Relaxed point defects in VSiO3 (R-3)

Each is one defect in a periodic cell, named by the atoms that it adds and removes. Nearby atoms may have rearranged, and its site needn't be the most stable one. Unless it was free, the lattice is the bulk crystal's, which may come from another functional.

One interstitial H atom (HO36Si12V12, net moment 1 μB), relaxed in r2SCAN+U with the lattice free:
61
Lattice="0 -8.2098 0.0001 -7.1099 4.1049 -0.0002 -2.3701 -6.8414 -9.4433" pbc="T T T"
V -2.367 -12.319 -9.24
V -4.734 -8.206 -9.243
V -7.112 -4.103 -9.219
O -4.144 -12.355 -8.085
O -6.251 -10.753 -8.073
O -8.553 -9.73 -8.086
O -3.82 -9.717 -8.082
O -6.504 -8.252 -8.085
O -3.89 -6.657 -8.083
O -8.627 -6.65 -8.088
O -6.183 -5.628 -8.076
O -8.892 -4.143 -8.073
Si -4.725 -10.943 -7.212
Si -7.113 -6.854 -7.216
Si -2.377 -6.831 -7.211
Si -7.106 -9.568 -6.96
Si -2.378 -9.581 -6.96
Si -4.731 -5.479 -6.96
H -7.108 -4.104 -6.712
O -3.289 -10.797 -6.105
O -5.587 -9.77 -6.092
O -7.703 -8.17 -6.107
O -2.963 -8.165 -6.091
O -5.665 -6.694 -6.094
O -3.223 -5.661 -6.105
O -8.016 -5.747 -6.039
O -5.232 -4.07 -6.037
O -8.076 -2.497 -6.036
V -7.108 -4.105 -5.145
V -2.368 -4.105 -4.952
V -4.739 -8.209 -4.943
V -7.11 -6.867 -4.495
V -2.391 -6.826 -4.493
V -4.714 -2.726 -4.494
O -1.444 -8.364 -3.406
O -4.147 -6.882 -3.352
O -6.25 -5.28 -3.401
O -1.523 -5.283 -3.357
O -3.811 -4.249 -3.355
O -6.518 -2.775 -3.404
O -1.771 -2.784 -3.36
O -3.885 -1.175 -3.357
O -6.184 -0.15 -3.355
Si -4.746 -5.468 -2.501
Si -7.109 -1.377 -2.508
Si -2.36 -1.364 -2.511
Si -7.107 -4.105 -2.301
Si -2.369 -4.105 -2.236
Si -4.738 0.001 -2.233
O -0.597 -6.805 -1.407
O -3.292 -5.328 -1.371
O -5.594 -4.291 -1.401
O -0.845 -4.291 -1.377
O -2.967 -2.692 -1.378
O -5.655 -1.233 -1.38
O -0.916 -1.22 -1.408
O -3.212 -0.178 -1.382
O -5.344 1.411 -1.374
V -2.363 -6.841 -0.234
V -4.737 -2.743 -0.234
V -7.114 1.375 -0.234
